Relaxed structures from a DFT study of the reaction O-SiH2(NHtBu)* + H2O → O-SiH2(OH)* + tBuNH2 (co-reactant's ligand exchange; following O-H* + SiH2(NHtBu)2 → O-SiH2(NHtBu)* + tBuNH2; the grafted Si is bonded to one O of the surface) on amorphous InGaZnO4 with 6.9 OH per nm²

They can include metastable forms and reference structures, such as a clean host or a free molecule. Learned potentials proposed many of the starting structures, and made any amorphous part.

A slab (C4Ga12H25In12NO55SiZn12), relaxed in r2SCAN+rVV10 with the first 49 atoms held:
122
Lattice="10.829 0 0 0.3179 10.7511 0 0 0 27.5" pbc="T T F"
H 6.159 1.301 6.038
H 9.985 6.903 6
O 6.706 1.677 6.732
H 1.832 8.44 6.737
O 10.09 6.826 6.95
O 8.868 9.608 7.05
H 6.772 5.285 7.134
O 2.513 8.651 7.381
H 3.297 10.146 7.561
Zn 3.717 7.121 7.902
Zn 6.086 3.032 8.03
O 6.423 4.947 7.963
O 2.601 5.678 8.016
In 7.698 0.346 8.124
Zn 0.766 6.134 8.088
Ga 9.493 8.29 8.071
O 3.888 10.652 8.162
O 5.386 7.717 8.442
O 4.489 2.702 9.114
O 0.259 7.92 9.051
O 1.716 3.176 9.243
Zn 1.709 9.127 9.236
Ga 4.83 9.322 9.173
O 7.258 2.042 9.269
In 2.622 1.39 9.402
H 9.552 5.044 9.396
O 10.501 5.272 9.447
O 8.415 7.617 9.45
O 6.345 10.305 9.376
In 3.377 4.463 9.578
In 6.727 6.307 9.645
O 9.246 10.39 9.787
O 0.994 0.127 9.881
O 3.435 8.628 10.243
In 5.629 1.426 10.6
O 8.09 4.944 10.619
O 4.987 5.459 10.582
Ga 10.218 0.599 10.681
O 9.913 2.411 10.734
Zn 8.079 2.971 10.749
In 10.23 7.105 10.838
In 7.68 9.351 10.783
In 0.573 3.853 10.89
O 3.678 0.929 11.12
O 2.184 5.177 11.183
Zn 4.381 7.154 11.381
O 6.286 7.765 11.385
O 6.467 2.804 11.964
Zn 2.419 8.978 11.968
O 0.558 8.51 11.882
O 6.596 0.079 11.972
O 1.531 2.358 12.126
O 10.406 5.544 12.212
Zn 5.675 4.572 12.281
Ga 8.682 4.99 12.428
O 9.964 0.348 12.526
O 8.76 8.319 12.472
Ga 2.885 1.185 12.86
O 3.296 7.321 12.898
Ga 7.099 7.539 13.07
Ga 10.281 9.343 13.092
O 8.92 3.322 13.196
O 7.185 5.714 13.216
In 2.292 5.44 13.277
O 3.04 10.108 13.326
In 10.761 2.18 13.474
In 6.533 1.247 13.609
O 4.241 4.601 13.619
O 4.455 1.65 13.84
O 6 8.447 14.193
Zn 4.086 8.605 14.166
O 1.636 1.34 14.474
O 0.973 4.06 14.547
Ga 4.697 3.243 14.725
O 1.313 6.596 14.822
O 10.782 9.628 14.845
O 6.591 2.961 15.018
Ga 8.405 3.39 14.988
O 7.365 0.025 15.11
Zn 1.894 10.3 15.212
H 1.854 7.271 15.287
O 9.688 2.105 15.43
O 9.102 4.97 15.581
Ga 6.908 9.182 15.63
Zn 9.178 0.303 15.733
O 2.892 8.684 15.737
Ga 0.22 5.354 15.763
O 8.299 7.982 15.754
In 1.566 2.571 16.123
O 3.64 3.149 16.249
Zn 10.277 8.463 16.304
H 5.27 5.725 16.526
H 3.457 8.793 16.516
Ga 8.549 6.396 16.649
O 5.614 9.229 16.903
O 1.442 0.688 17.043
H 6.228 3.306 16.957
O 10.369 6.699 16.977
H 4.179 3.306 17.063
O 0.904 4.249 17.199
H 5.63 10.025 17.439
O 10.001 10.116 17.385
H 0.641 0.45 17.532
H 6.371 1.084 17.569
N 5.863 3.656 17.846
Si 5.894 5.399 17.844
H 8.351 2.549 18.021
H 0.436 4.294 18.037
O 7.38 6.035 17.953
H 9.359 10.046 18.096
H 4.871 1.261 18.506
C 5.961 1.344 18.552
C 6.379 2.77 18.914
C 7.91 2.84 18.982
H 5.064 5.884 18.966
H 8.238 3.855 19.213
H 6.335 0.627 19.288
H 8.298 2.161 19.746
H 4.684 3.172 20.198
C 5.774 3.177 20.252
H 6.096 4.179 20.544
H 6.088 2.483 21.033

A slab (C4Ga12H27In12NO56SiZn12), relaxed in r2SCAN+rVV10 with the first 49 atoms held:
125
Lattice="10.829 0 0 0.3179 10.7511 0 0 0 27.5" pbc="T T F"
H 6.159 1.301 6.038
H 9.985 6.903 6
O 6.706 1.677 6.732
H 1.832 8.44 6.737
O 10.09 6.826 6.95
O 8.868 9.608 7.05
H 6.772 5.285 7.134
O 2.513 8.651 7.381
H 3.297 10.146 7.561
Zn 3.717 7.121 7.902
Zn 6.086 3.032 8.03
O 6.423 4.947 7.963
O 2.601 5.678 8.016
In 7.698 0.346 8.124
Zn 0.766 6.134 8.088
Ga 9.493 8.29 8.071
O 3.888 10.652 8.162
O 5.386 7.717 8.442
O 4.489 2.702 9.114
O 0.259 7.92 9.051
O 1.716 3.176 9.243
Zn 1.709 9.127 9.236
Ga 4.83 9.322 9.173
O 7.258 2.042 9.269
In 2.622 1.39 9.402
H 9.552 5.044 9.396
O 10.501 5.272 9.447
O 8.415 7.617 9.45
O 6.345 10.305 9.376
In 3.377 4.463 9.578
In 6.727 6.307 9.645
O 9.246 10.39 9.787
O 0.994 0.127 9.881
O 3.435 8.628 10.243
In 5.629 1.426 10.6
O 8.09 4.944 10.619
O 4.987 5.459 10.582
Ga 10.218 0.599 10.681
O 9.913 2.411 10.734
Zn 8.079 2.971 10.749
In 10.23 7.105 10.838
In 7.68 9.351 10.783
In 0.573 3.853 10.89
O 3.678 0.929 11.12
O 2.184 5.177 11.183
Zn 4.381 7.154 11.381
O 6.286 7.765 11.385
O 6.467 2.804 11.964
Zn 2.419 8.978 11.968
O 0.558 8.512 11.883
O 6.594 0.078 11.974
O 1.531 2.342 12.114
O 10.405 5.549 12.212
Zn 5.677 4.572 12.278
Ga 8.682 4.991 12.427
O 9.959 0.351 12.525
O 8.758 8.32 12.475
Ga 2.889 1.184 12.863
O 3.291 7.317 12.898
Ga 7.098 7.537 13.068
Ga 10.28 9.349 13.089
O 8.918 3.325 13.196
O 7.184 5.714 13.214
In 2.293 5.43 13.276
O 3.046 10.104 13.328
In 10.766 2.181 13.473
In 6.542 1.247 13.611
O 4.245 4.601 13.618
O 4.46 1.649 13.849
O 6.004 8.436 14.204
Zn 4.087 8.596 14.164
O 1.645 1.341 14.476
O 0.957 4.044 14.499
Ga 4.706 3.247 14.725
O 10.793 9.63 14.839
O 1.342 6.555 14.864
O 6.598 2.962 15.02
Ga 8.411 3.396 14.989
O 7.378 0.016 15.107
Zn 1.906 10.296 15.215
H 1.87 7.241 15.325
O 9.691 2.109 15.423
O 9.102 4.99 15.574
Ga 6.916 9.178 15.635
Zn 9.185 0.316 15.751
Ga 0.211 5.302 15.752
O 8.308 7.977 15.781
O 2.92 8.682 15.759
In 1.588 2.569 16.127
O 3.654 3.19 16.256
Zn 10.267 8.472 16.283
H 5.3 5.736 16.523
H 3.526 8.845 16.499
Ga 8.567 6.393 16.679
O 5.611 9.239 16.898
O 1.479 0.67 17.027
H 6.249 3.32 16.954
O 10.399 6.711 16.988
H 4.209 3.308 17.068
O 0.743 4.147 17.193
O 10.005 10.107 17.387
H 5.655 10.017 17.461
H 0.704 0.449 17.563
H 6.347 1.087 17.591
N 5.888 3.667 17.847
Si 5.913 5.407 17.847
H 1.206 4.653 17.899
H 8.366 2.526 17.956
O 7.39 6.06 17.98
H 9.362 10.032 18.097
H 0.805 6.54 18.286
H 4.881 1.295 18.576
C 5.973 1.363 18.584
H 2.325 6.637 18.574
O 1.538 6.133 18.799
C 6.426 2.787 18.913
C 7.958 2.836 18.925
H 5.06 5.894 18.955
H 8.314 3.847 19.13
H 6.362 0.651 19.317
H 8.365 2.164 19.684
H 4.78 3.241 20.246
C 5.871 3.225 20.262
H 6.225 4.224 20.528
H 6.198 2.538 21.043

A slab (C4Ga12H27In12NO56SiZn12), relaxed in r2SCAN+rVV10 with the first 49 atoms held:
125
Lattice="10.829 0 0 0.3179 10.7511 0 0 0 27.5" pbc="T T F"
H 6.159 1.301 6.038
H 9.985 6.903 6
O 6.706 1.677 6.732
H 1.832 8.44 6.737
O 10.09 6.826 6.95
O 8.868 9.608 7.05
H 6.772 5.285 7.134
O 2.513 8.651 7.381
H 3.297 10.146 7.561
Zn 3.717 7.121 7.902
Zn 6.086 3.032 8.03
O 6.423 4.947 7.963
O 2.601 5.678 8.016
In 7.698 0.346 8.124
Zn 0.766 6.134 8.088
Ga 9.493 8.29 8.071
O 3.888 10.652 8.162
O 5.386 7.717 8.442
O 4.489 2.702 9.114
O 0.259 7.92 9.051
O 1.716 3.176 9.243
Zn 1.709 9.127 9.236
Ga 4.83 9.322 9.173
O 7.258 2.042 9.269
In 2.622 1.39 9.402
H 9.552 5.044 9.396
O 10.501 5.272 9.447
O 8.415 7.617 9.45
O 6.345 10.305 9.376
In 3.377 4.463 9.578
In 6.727 6.307 9.645
O 9.246 10.39 9.787
O 0.994 0.127 9.881
O 3.435 8.628 10.243
In 5.629 1.426 10.6
O 8.09 4.944 10.619
O 4.987 5.459 10.582
Ga 10.218 0.599 10.681
O 9.913 2.411 10.734
Zn 8.079 2.971 10.749
In 10.23 7.105 10.838
In 7.68 9.351 10.783
In 0.573 3.853 10.89
O 3.678 0.929 11.12
O 2.184 5.177 11.183
Zn 4.381 7.154 11.381
O 6.286 7.765 11.385
O 6.467 2.804 11.964
Zn 2.419 8.978 11.968
O 0.56 8.532 11.851
O 6.59 0.078 11.981
O 1.533 2.362 12.133
O 10.409 5.511 12.172
Zn 5.676 4.577 12.282
Ga 8.69 4.981 12.428
O 9.961 0.33 12.526
O 8.771 8.309 12.474
Ga 2.899 1.197 12.872
O 3.302 7.327 12.913
Ga 7.111 7.528 13.06
Ga 10.301 9.321 13.106
O 8.934 3.312 13.197
O 7.191 5.706 13.209
In 2.26 5.457 13.257
O 3.056 10.109 13.334
In 10.757 2.142 13.458
In 6.56 1.268 13.612
O 4.246 4.635 13.629
O 4.467 1.669 13.87
O 6.037 8.427 14.213
Zn 4.125 8.614 14.152
O 0.906 6.731 14.435
O 1.648 1.351 14.475
O 1.113 4.127 14.602
Ga 4.722 3.278 14.728
H 1.435 7.444 14.816
O 10.82 9.637 14.854
O 6.623 2.983 15.016
Ga 8.451 3.432 15.001
O 7.4 0.03 15.104
Zn 1.94 10.303 15.224
O 9.731 2.123 15.413
O 9.163 5.021 15.531
Ga 6.935 9.193 15.641
Zn 9.209 0.328 15.735
Ga 0.344 5.422 15.79
O 2.983 8.676 15.782
O 8.324 8.019 15.873
In 1.564 2.59 16.126
O 3.658 3.304 16.28
Zn 10.285 8.51 16.349
H 2.73 6.921 16.435
H 3.168 5.408 16.456
H 3.632 8.937 16.463
H 5.372 5.631 16.566
O 2.439 6.012 16.662
Ga 8.641 6.383 16.672
O 5.572 9.303 16.847
O 1.55 0.68 17.027
H 6.322 3.219 16.959
O 10.456 6.737 16.986
H 4.241 3.24 17.076
O 0.565 4.06 17.244
H 5.611 10.086 17.401
O 10.063 10.181 17.397
H 0.771 0.446 17.552
H 6.486 0.989 17.603
H 8.494 2.452 17.9
N 5.994 3.562 17.866
Si 6.014 5.302 17.879
H 1.038 4.491 17.964
O 7.479 5.976 17.975
H 9.429 10.134 18.117
H 5.041 1.188 18.625
C 6.132 1.263 18.604
C 6.578 2.692 18.914
C 8.11 2.759 18.879
H 5.173 5.773 19.001
H 8.461 3.773 19.069
H 6.544 0.553 19.326
H 8.546 2.093 19.628
H 4.974 3.125 20.303
C 6.065 3.125 20.282
H 6.413 4.128 20.536
H 6.427 2.441 21.051

A slab (C4Ga12H27In12NO56SiZn12), relaxed in r2SCAN+rVV10 with the first 49 atoms held:
125
Lattice="10.829 0 0 0.3179 10.7511 0 0 0 27.5" pbc="T T F"
H 6.159 1.301 6.038
H 9.985 6.903 6
O 6.706 1.677 6.732
H 1.832 8.44 6.737
O 10.09 6.826 6.95
O 8.868 9.608 7.05
H 6.772 5.285 7.134
O 2.513 8.651 7.381
H 3.297 10.146 7.561
Zn 3.717 7.121 7.902
Zn 6.086 3.032 8.03
O 6.423 4.947 7.963
O 2.601 5.678 8.016
In 7.698 0.346 8.124
Zn 0.766 6.134 8.088
Ga 9.493 8.29 8.071
O 3.888 10.652 8.162
O 5.386 7.717 8.442
O 4.489 2.702 9.114
O 0.259 7.92 9.051
O 1.716 3.176 9.243
Zn 1.709 9.127 9.236
Ga 4.83 9.322 9.173
O 7.258 2.042 9.269
In 2.622 1.39 9.402
H 9.552 5.044 9.396
O 10.501 5.272 9.447
O 8.415 7.617 9.45
O 6.345 10.305 9.376
In 3.377 4.463 9.578
In 6.727 6.307 9.645
O 9.246 10.39 9.787
O 0.994 0.127 9.881
O 3.435 8.628 10.243
In 5.629 1.426 10.6
O 8.09 4.944 10.619
O 4.987 5.459 10.582
Ga 10.218 0.599 10.681
O 9.913 2.411 10.734
Zn 8.079 2.971 10.749
In 10.23 7.105 10.838
In 7.68 9.351 10.783
In 0.573 3.853 10.89
O 3.678 0.929 11.12
O 2.184 5.177 11.183
Zn 4.381 7.154 11.381
O 6.286 7.765 11.385
O 6.467 2.804 11.964
Zn 2.419 8.978 11.968
O 0.562 8.506 11.884
O 6.588 0.075 11.967
O 1.538 2.349 12.103
O 10.398 5.544 12.212
Zn 5.668 4.571 12.288
Ga 8.676 4.989 12.434
O 9.955 0.343 12.522
O 8.761 8.319 12.464
Ga 2.893 1.188 12.862
O 3.3 7.317 12.904
Ga 7.102 7.548 13.077
Ga 10.278 9.339 13.089
O 8.909 3.308 13.19
O 7.179 5.72 13.218
In 2.298 5.432 13.283
O 3.054 10.104 13.324
In 10.757 2.179 13.436
In 6.542 1.247 13.598
O 4.25 4.595 13.649
O 4.461 1.648 13.856
O 6.014 8.48 14.205
Zn 4.103 8.606 14.155
O 1.62 1.332 14.445
O 0.971 4.067 14.502
Ga 4.714 3.24 14.754
O 10.807 9.611 14.833
O 1.373 6.57 14.885
O 6.604 2.926 15.025
Ga 8.418 3.366 14.989
O 7.421 0.025 15.069
Zn 1.907 10.289 15.187
H 1.908 7.248 15.347
O 9.729 2.105 15.431
O 9.11 4.959 15.539
Ga 6.975 9.196 15.624
Zn 9.222 0.3 15.735
O 8.339 7.957 15.658
Ga 0.243 5.326 15.782
O 2.953 8.706 15.756
In 1.475 2.548 16.098
O 3.591 3.152 16.252
Zn 10.308 8.437 16.283
H 5.487 5.149 16.435
Ga 8.55 6.387 16.576
H 3.476 8.874 16.551
O 1.462 0.65 17.006
H 4.026 2.812 17.043
O 10.356 6.681 16.975
H 6.593 2.882 17.073
O 5.889 9.346 17.07
O 0.81 4.171 17.21
O 10.028 10.079 17.367
H 0.692 0.391 17.533
H 6.015 8.592 17.655
H 10.885 4.047 17.833
Si 6.092 5.028 17.794
H 7.169 0.777 17.942
O 7.337 6.073 17.876
N 6.592 3.375 17.966
H 4.767 1.299 18.102
H 9.384 10.041 18.079
H 8.585 3.812 18.411
O 9.45 4.058 18.797
H 5.108 5.386 18.842
C 7.339 1.262 18.908
H 8.371 1.615 18.963
C 4.927 1.871 19.023
H 9.337 4.988 19.025
C 6.356 2.422 19.081
H 4.197 2.684 19.1
H 7.183 0.512 19.687
H 4.735 1.182 19.848
C 6.589 3.118 20.418
H 7.609 3.5 20.487
H 5.892 3.946 20.561
H 6.435 2.41 21.234

A slab (C4Ga12H27In12NO56SiZn12), relaxed in r2SCAN+rVV10 with the first 49 atoms held:
125
Lattice="10.829 0 0 0.3179 10.7511 0 0 0 27.5" pbc="T T F"
H 6.159 1.301 6.038
H 9.985 6.903 6
O 6.706 1.677 6.732
H 1.832 8.44 6.737
O 10.09 6.826 6.95
O 8.868 9.608 7.05
H 6.772 5.285 7.134
O 2.513 8.651 7.381
H 3.297 10.146 7.561
Zn 3.717 7.121 7.902
Zn 6.086 3.032 8.03
O 6.423 4.947 7.963
O 2.601 5.678 8.016
In 7.698 0.346 8.124
Zn 0.766 6.134 8.088
Ga 9.493 8.29 8.071
O 3.888 10.652 8.162
O 5.386 7.717 8.442
O 4.489 2.702 9.114
O 0.259 7.92 9.051
O 1.716 3.176 9.243
Zn 1.709 9.127 9.236
Ga 4.83 9.322 9.173
O 7.258 2.042 9.269
In 2.622 1.39 9.402
H 9.552 5.044 9.396
O 10.501 5.272 9.447
O 8.415 7.617 9.45
O 6.345 10.305 9.376
In 3.377 4.463 9.578
In 6.727 6.307 9.645
O 9.246 10.39 9.787
O 0.994 0.127 9.881
O 3.435 8.628 10.243
In 5.629 1.426 10.6
O 8.09 4.944 10.619
O 4.987 5.459 10.582
Ga 10.218 0.599 10.681
O 9.913 2.411 10.734
Zn 8.079 2.971 10.749
In 10.23 7.105 10.838
In 7.68 9.351 10.783
In 0.573 3.853 10.89
O 3.678 0.929 11.12
O 2.184 5.177 11.183
Zn 4.381 7.154 11.381
O 6.286 7.765 11.385
O 6.467 2.804 11.964
Zn 2.419 8.978 11.968
O 0.559 8.51 11.882
O 6.588 0.073 11.969
O 1.544 2.361 12.104
O 10.397 5.547 12.211
Zn 5.658 4.562 12.306
Ga 8.673 4.993 12.43
O 9.957 0.344 12.522
O 8.752 8.316 12.479
Ga 2.902 1.187 12.864
O 3.313 7.313 12.91
Ga 7.089 7.542 13.073
Ga 10.273 9.34 13.087
O 8.91 3.32 13.19
O 7.174 5.718 13.217
In 2.317 5.418 13.278
O 3.071 10.095 13.321
In 10.759 2.185 13.44
In 6.559 1.259 13.596
O 4.256 4.581 13.685
O 4.477 1.643 13.847
Zn 4.111 8.609 14.158
O 6.026 8.446 14.25
O 1.626 1.319 14.423
O 0.962 4.048 14.509
Ga 4.72 3.217 14.796
O 1.353 6.565 14.835
O 10.795 9.595 14.835
O 7.456 0.008 15.036
O 6.618 2.921 15.039
Ga 8.418 3.384 14.99
Zn 1.887 10.286 15.177
H 1.876 7.259 15.29
O 9.722 2.11 15.413
O 9.113 4.977 15.559
Ga 6.995 9.211 15.634
Zn 9.244 0.305 15.726
Ga 0.227 5.333 15.747
O 2.92 8.687 15.738
O 8.324 7.969 15.836
In 1.571 2.549 16.077
O 3.643 3.04 16.298
Zn 10.303 8.445 16.313
H 3.393 8.844 16.564
Ga 8.586 6.361 16.689
H 5.462 4.876 16.772
H 4.022 2.307 16.888
O 1.422 0.651 16.968
O 10.412 6.679 16.981
O 5.868 9.547 17.039
O 0.806 4.167 17.171
H 6.954 2.777 17.281
O 10.055 10.104 17.375
H 0.648 0.414 17.498
H 4.966 0.419 17.586
H 5.946 8.874 17.723
H 9.403 2.534 17.836
O 4.612 1.281 17.895
H 1.183 4.555 17.964
Si 6.243 4.856 18.038
O 7.399 5.998 17.979
H 9.426 10.066 18.1
H 5.373 1.826 18.173
N 6.786 3.215 18.186
H 7.572 0.724 18.376
H 9.331 4.078 18.687
C 9.172 3.004 18.796
C 7.731 2.715 19.215
H 5.369 5.182 19.189
C 7.532 1.204 19.36
H 9.882 2.625 19.536
H 6.561 0.97 19.802
H 8.311 0.773 19.993
C 7.428 3.401 20.543
H 7.618 4.476 20.484
H 6.388 3.246 20.836
H 8.072 2.993 21.324

A slab (C4Ga12H25In12NO55SiZn12), relaxed in r2SCAN+rVV10 with the first 49 atoms held:
122
Lattice="10.829 0 0 0.3179 10.7511 0 0 0 27.5" pbc="T T F"
H 6.159 1.301 6.038
H 9.985 6.903 6
O 6.706 1.677 6.732
H 1.832 8.44 6.737
O 10.09 6.826 6.95
O 8.868 9.608 7.05
H 6.772 5.285 7.134
O 2.513 8.651 7.381
H 3.297 10.146 7.561
Zn 3.717 7.121 7.902
Zn 6.086 3.032 8.03
O 6.423 4.947 7.963
O 2.601 5.678 8.016
In 7.698 0.346 8.124
Zn 0.766 6.134 8.088
Ga 9.493 8.29 8.071
O 3.888 10.652 8.162
O 5.386 7.717 8.442
O 4.489 2.702 9.114
O 0.259 7.92 9.051
O 1.716 3.176 9.243
Zn 1.709 9.127 9.236
Ga 4.83 9.322 9.173
O 7.258 2.042 9.269
In 2.622 1.39 9.402
H 9.552 5.044 9.396
O 10.501 5.272 9.447
O 8.415 7.617 9.45
O 6.345 10.305 9.376
In 3.377 4.463 9.578
In 6.727 6.307 9.645
O 9.246 10.39 9.787
O 0.994 0.127 9.881
O 3.435 8.628 10.243
In 5.629 1.426 10.6
O 8.09 4.944 10.619
O 4.987 5.459 10.582
Ga 10.218 0.599 10.681
O 9.913 2.411 10.734
Zn 8.079 2.971 10.749
In 10.23 7.105 10.838
In 7.68 9.351 10.783
In 0.573 3.853 10.89
O 3.678 0.929 11.12
O 2.184 5.177 11.183
Zn 4.381 7.154 11.381
O 6.286 7.765 11.385
O 6.467 2.804 11.964
Zn 2.419 8.978 11.968
O 0.565 8.503 11.883
O 6.588 0.078 11.961
O 1.536 2.36 12.121
O 10.402 5.542 12.216
Zn 5.674 4.576 12.284
Ga 8.676 4.99 12.431
O 8.768 8.322 12.438
O 9.967 0.347 12.524
Ga 2.89 1.188 12.858
O 3.3 7.32 12.907
Ga 7.118 7.556 13.097
Ga 10.277 9.34 13.08
O 8.916 3.311 13.188
O 7.182 5.722 13.219
In 2.293 5.439 13.279
O 3.037 10.107 13.328
In 10.763 2.177 13.46
In 6.535 1.249 13.591
O 4.236 4.586 13.621
O 4.457 1.641 13.84
O 6 8.496 14.205
Zn 4.096 8.616 14.157
O 1.646 1.348 14.467
O 0.974 4.062 14.548
Ga 4.693 3.231 14.731
O 1.327 6.59 14.849
O 10.815 9.626 14.823
O 7.432 0.023 15.029
O 6.588 2.943 15.017
Ga 8.401 3.349 14.979
Zn 1.894 10.302 15.184
H 1.87 7.269 15.304
O 9.72 2.101 15.428
O 8.377 7.897 15.413
O 9.107 4.913 15.58
Ga 7.037 9.177 15.59
Zn 9.216 0.304 15.726
O 2.918 8.702 15.747
Ga 0.221 5.338 15.771
In 1.539 2.56 16.123
Zn 10.296 8.425 16.226
O 3.625 3.117 16.251
H 5.205 5.567 16.252
Ga 8.516 6.405 16.486
H 3.378 8.809 16.588
O 1.388 0.667 17.02
H 6.247 3.268 16.957
O 10.313 6.685 16.951
H 4.145 3.268 17.07
O 0.901 4.241 17.216
O 6.206 9.239 17.189
O 9.895 10.027 17.347
H 0.614 0.432 17.549
Si 5.802 5.436 17.615
H 6.348 8.398 17.642
O 7.187 6.29 17.694
N 5.929 3.724 17.814
H 8.358 2.523 17.948
H 6.268 1.069 17.974
H 0.384 4.252 18.026
H 9.174 9.945 17.979
H 4.888 5.983 18.643
C 5.98 1.556 18.91
C 8.027 2.993 18.881
H 8.411 4.016 18.907
H 4.89 1.532 18.973
C 6.495 2.992 18.97
H 6.383 0.96 19.731
H 8.468 2.433 19.709
H 4.961 3.707 20.321
C 6.05 3.666 20.263
H 6.437 4.686 20.333
H 6.422 3.109 21.123

A slab (Ga12H16In12O56SiZn12), relaxed in r2SCAN+rVV10 with the first 49 atoms held:
109
Lattice="10.829 0 0 0.3179 10.7511 0 0 0 27.5" pbc="T T F"
H 6.159 1.301 6.038
H 9.985 6.903 6
O 6.706 1.677 6.732
H 1.832 8.44 6.737
O 10.09 6.826 6.95
O 8.868 9.608 7.05
H 6.772 5.285 7.134
O 2.513 8.651 7.381
H 3.297 10.146 7.561
Zn 3.717 7.121 7.902
Zn 6.086 3.032 8.03
O 6.423 4.947 7.963
O 2.601 5.678 8.016
In 7.698 0.346 8.124
Zn 0.766 6.134 8.088
Ga 9.493 8.29 8.071
O 3.888 10.652 8.162
O 5.386 7.717 8.442
O 4.489 2.702 9.114
O 0.259 7.92 9.051
O 1.716 3.176 9.243
Zn 1.709 9.127 9.236
Ga 4.83 9.322 9.173
O 7.258 2.042 9.269
In 2.622 1.39 9.402
H 9.552 5.044 9.396
O 10.501 5.272 9.447
O 8.415 7.617 9.45
O 6.345 10.305 9.376
In 3.377 4.463 9.578
In 6.727 6.307 9.645
O 9.246 10.39 9.787
O 0.994 0.127 9.881
O 3.435 8.628 10.243
In 5.629 1.426 10.6
O 8.09 4.944 10.619
O 4.987 5.459 10.582
Ga 10.218 0.599 10.681
O 9.913 2.411 10.734
Zn 8.079 2.971 10.749
In 10.23 7.105 10.838
In 7.68 9.351 10.783
In 0.573 3.853 10.89
O 3.678 0.929 11.12
O 2.184 5.177 11.183
Zn 4.381 7.154 11.381
O 6.286 7.765 11.385
O 6.467 2.804 11.964
Zn 2.419 8.978 11.968
O 0.561 8.506 11.883
O 6.574 0.073 11.965
O 1.549 2.357 12.117
O 10.394 5.532 12.209
Zn 5.664 4.574 12.286
Ga 8.674 4.974 12.44
O 9.973 0.342 12.524
O 8.76 8.322 12.459
Ga 2.908 1.184 12.873
O 3.304 7.307 12.903
Ga 7.106 7.545 13.083
Ga 10.279 9.338 13.093
O 8.903 3.285 13.192
O 7.176 5.717 13.215
In 2.298 5.422 13.274
O 3.068 10.095 13.332
In 10.767 2.176 13.44
In 6.559 1.291 13.571
O 4.235 4.561 13.621
O 4.468 1.646 13.886
O 6.013 8.478 14.232
Zn 4.1 8.587 14.161
O 1.64 1.32 14.456
O 0.975 4.056 14.524
Ga 4.734 3.246 14.774
O 1.277 6.599 14.786
O 10.823 9.604 14.837
O 7.544 0.052 14.937
O 6.609 2.944 15.032
Ga 8.413 3.35 15.001
H 1.82 7.306 15.211
Zn 1.912 10.282 15.209
O 9.772 2.135 15.454
O 9.128 4.949 15.496
O 8.361 7.932 15.53
Ga 7.091 9.256 15.522
Zn 9.297 0.322 15.73
Ga 0.213 5.354 15.735
O 2.86 8.621 15.695
H 5.222 5.584 15.88
In 1.498 2.558 16.091
O 3.624 3.111 16.279
Zn 10.283 8.419 16.268
Ga 8.491 6.368 16.497
H 3.265 8.427 16.553
O 1.406 0.67 17.006
H 3.775 3.787 16.952
O 10.289 6.662 16.966
O 6.266 9.501 17.133
O 0.97 4.29 17.17
H 5.906 10.386 17.243
Si 5.498 5.998 17.296
O 9.94 10.046 17.359
O 7.094 5.987 17.55
H 5.322 8.246 17.507
H 0.663 0.422 17.572
O 4.767 7.422 17.592
H 0.541 4.375 18.026
H 9.228 9.975 18.001
H 4.843 4.99 18.181

A slab (Ga12H16In12O56SiZn12), relaxed in r2SCAN+rVV10 with the first 49 atoms held:
109
Lattice="10.829 0 0 0.3179 10.7511 0 0 0 27.5" pbc="T T F"
H 6.159 1.301 6.038
H 9.985 6.903 6
O 6.706 1.677 6.732
H 1.832 8.44 6.737
O 10.09 6.826 6.95
O 8.868 9.608 7.05
H 6.772 5.285 7.134
O 2.513 8.651 7.381
H 3.297 10.146 7.561
Zn 3.717 7.121 7.902
Zn 6.086 3.032 8.03
O 6.423 4.947 7.963
O 2.601 5.678 8.016
In 7.698 0.346 8.124
Zn 0.766 6.134 8.088
Ga 9.493 8.29 8.071
O 3.888 10.652 8.162
O 5.386 7.717 8.442
O 4.489 2.702 9.114
O 0.259 7.92 9.051
O 1.716 3.176 9.243
Zn 1.709 9.127 9.236
Ga 4.83 9.322 9.173
O 7.258 2.042 9.269
In 2.622 1.39 9.402
H 9.552 5.044 9.396
O 10.501 5.272 9.447
O 8.415 7.617 9.45
O 6.345 10.305 9.376
In 3.377 4.463 9.578
In 6.727 6.307 9.645
O 9.246 10.39 9.787
O 0.994 0.127 9.881
O 3.435 8.628 10.243
In 5.629 1.426 10.6
O 8.09 4.944 10.619
O 4.987 5.459 10.582
Ga 10.218 0.599 10.681
O 9.913 2.411 10.734
Zn 8.079 2.971 10.749
In 10.23 7.105 10.838
In 7.68 9.351 10.783
In 0.573 3.853 10.89
O 3.678 0.929 11.12
O 2.184 5.177 11.183
Zn 4.381 7.154 11.381
O 6.286 7.765 11.385
O 6.467 2.804 11.964
Zn 2.419 8.978 11.968
O 0.558 8.507 11.888
O 6.561 0.063 11.981
O 1.547 2.366 12.115
O 10.396 5.541 12.21
Zn 5.653 4.548 12.274
Ga 8.679 4.971 12.437
O 9.96 0.335 12.522
O 8.753 8.308 12.48
Ga 2.914 1.21 12.882
O 3.306 7.318 12.905
Ga 7.098 7.519 13.056
Ga 10.273 9.334 13.099
O 8.916 3.297 13.197
O 7.177 5.696 13.219
In 2.31 5.419 13.273
O 3.093 10.108 13.31
In 10.755 2.173 13.431
In 6.51 1.269 13.604
O 4.252 4.595 13.627
O 4.449 1.723 13.899
Zn 4.106 8.627 14.152
O 6.004 8.302 14.282
O 1.604 1.291 14.433
O 0.978 4.049 14.519
Ga 4.763 3.322 14.85
O 1.349 6.581 14.83
O 10.78 9.577 14.853
O 6.637 2.907 15.031
Ga 8.424 3.367 15.007
O 7.772 10.721 14.979
Zn 1.885 10.263 15.196
H 5.258 5.906 15.328
H 1.879 7.265 15.293
O 9.749 2.111 15.445
O 9.144 4.974 15.509
Ga 6.926 9.219 15.62
Zn 9.214 0.304 15.706
Ga 0.244 5.345 15.74
O 2.921 8.673 15.738
O 8.258 7.992 15.922
In 1.481 2.515 16.081
O 5.244 5.272 16.058
O 3.588 3.038 16.298
Zn 10.246 8.454 16.352
H 3.472 8.843 16.516
Ga 8.559 6.33 16.639
O 5.618 9.554 16.833
H 3.666 3.757 16.935
O 1.401 0.636 17.005
O 10.367 6.666 16.982
H 5.553 10.491 17.043
O 0.967 4.25 17.172
O 10.004 10.131 17.384
H 0.606 0.384 17.5
Si 5.713 5.727 17.595
O 7.31 5.714 17.774
H 5.122 7.056 17.868
H 0.518 4.32 18.019
H 9.351 10.087 18.087
H 5.104 4.666 18.435
